Relaxed structures: CdSe/Zn0.3125Mg0.6875Se0.1875Te0.8125 on ZnTe(001)

Each layer is strained to the substrate's lattice, and an alloy is one quasirandom cell.

Bulk Zn0.3125Mg0.6875Se0.1875Te0.8125, strained in its (001) plane (11 Mg, 3 Se, 13 Te and 5 Zn atoms), relaxed in r2SCAN+rVV10:
32
Lattice="8.6083 0 0 0 8.6083 0 0 0 12.8894" pbc="T T T"
Zn 4.336 8.538 0.711
Zn 8.583 0.041 0.763
Zn 4.395 4.333 0.784
Mg 8.492 4.298 0.913
Te 2.171 0.016 2.228
Te 6.445 0.048 2.307
Se 6.357 4.223 2.349
Te 2.252 4.338 2.297
Zn 6.429 2.214 3.838
Mg 6.427 6.318 3.857
Mg 2.179 2.178 3.962
Mg 2.177 6.488 3.968
Te 4.413 2.212 5.545
Te 8.504 2.196 5.52
Te 8.579 6.418 5.594
Te 4.335 6.451 5.64
Mg 8.606 0.007 7.242
Mg 4.306 0.058 7.244
Mg 4.417 4.305 7.36
Mg 8.497 4.303 7.364
Se 6.445 4.331 8.932
Te 6.444 8.545 8.932
Te 2.168 0.036 8.991
Te 2.165 4.259 8.98
Mg 6.434 2.238 10.412
Zn 2.16 2.155 10.565
Mg 6.319 6.324 10.582
Mg 2.294 6.434 10.702
Te 0.018 2.145 12.083
Te 4.284 2.164 12.137
Te 8.564 6.493 12.165
Se 4.362 6.41 12.261

A superlattice of the two layers (24 Cd, 15 Mg, 28 Se, 20 Te and 9 Zn atoms), relaxed in r2SCAN:
96
Lattice="8.6083 0 0 0 8.6083 0 0 0 37.76" pbc="T T T"
Cd 8.564 0.054 0.697
Cd 8.594 4.276 0.724
Cd 4.345 0.039 0.775
Cd 4.313 4.291 0.768
Se 2.13 0.03 2.247
Se 6.478 0.023 2.331
Se 2.137 4.294 2.282
Se 6.467 4.303 2.314
Cd 2.146 2.15 3.843
Cd 2.145 6.478 3.8
Cd 6.463 2.17 3.879
Cd 6.467 6.461 3.852
Se 0.01 2.159 5.409
Se 4.295 2.158 5.395
Se 0.016 6.466 5.385
Se 4.292 6.467 5.368
Cd 0.003 0.001 6.945
Cd 4.305 0 6.936
Cd 0.006 4.32 6.94
Cd 4.304 4.321 6.929
Se 2.156 0.004 8.486
Se 6.456 0.004 8.487
Se 2.157 4.312 8.481
Se 6.457 4.312 8.481
Cd 2.154 2.16 10.026
Cd 6.464 2.159 10.035
Cd 2.152 6.459 10.029
Cd 6.464 6.46 10.036
Se 0.011 2.157 11.585
Se 4.303 2.164 11.574
Se 0.009 6.46 11.585
Se 4.303 6.453 11.569
Cd 0.035 0.003 13.137
Cd 4.284 0.001 13.101
Cd 0.017 4.309 13.137
Cd 4.299 4.312 13.13
Se 6.448 8.606 14.619
Se 2.162 4.316 14.7
Se 6.459 4.309 14.663
Se 2.176 8.597 14.704
Cd 6.436 2.131 16.171
Cd 2.19 2.156 16.239
Cd 6.444 6.481 16.182
Cd 2.183 6.452 16.282
Se 8.588 2.099 17.713
Se 4.343 2.153 17.795
Se 4.359 6.426 17.826
Se 8.574 6.514 17.757
Zn 8.583 0.023 19.052
Zn 4.399 4.269 19.149
Mg 8.457 4.285 19.075
Zn 4.335 8.604 19.085
Te 2.146 0.004 20.546
Te 2.183 4.307 20.547
Te 6.468 0.046 20.628
Se 6.399 4.217 20.639
Zn 6.452 2.217 22.142
Mg 6.438 6.312 22.144
Mg 2.144 2.173 22.243
Mg 2.154 6.443 22.243
Te 4.397 2.201 23.807
Te 8.506 2.208 23.837
Te 4.325 6.423 23.901
Te 8.576 6.418 23.892
Mg 0.002 0.015 25.523
Mg 4.307 0.038 25.494
Mg 4.409 4.283 25.628
Mg 8.502 4.309 25.663
Se 6.437 4.339 27.201
Te 6.438 8.566 27.193
Te 2.177 0.034 27.257
Te 2.171 4.27 27.262
Mg 6.449 2.253 28.678
Zn 2.176 2.155 28.832
Mg 6.327 6.347 28.828
Mg 2.292 6.45 28.981
Te 0.026 2.134 30.348
Te 4.297 2.17 30.406
Te 8.556 6.465 30.437
Se 4.37 6.403 30.517
Zn 4.341 8.531 31.849
Zn 8.576 0.025 31.908
Zn 4.386 4.336 31.958
Mg 8.479 4.268 32.083
Te 2.171 8.59 33.359
Te 6.438 0.05 33.461
Se 6.348 4.227 33.523
Te 2.242 4.332 33.479
Zn 6.398 2.214 35.008
Mg 6.42 6.332 35.015
Mg 2.186 2.124 35.083
Mg 2.167 6.497 35.146
Te 8.511 2.179 36.617
Te 4.384 2.162 36.71
Te 8.563 6.456 36.743
Te 4.335 6.471 36.798
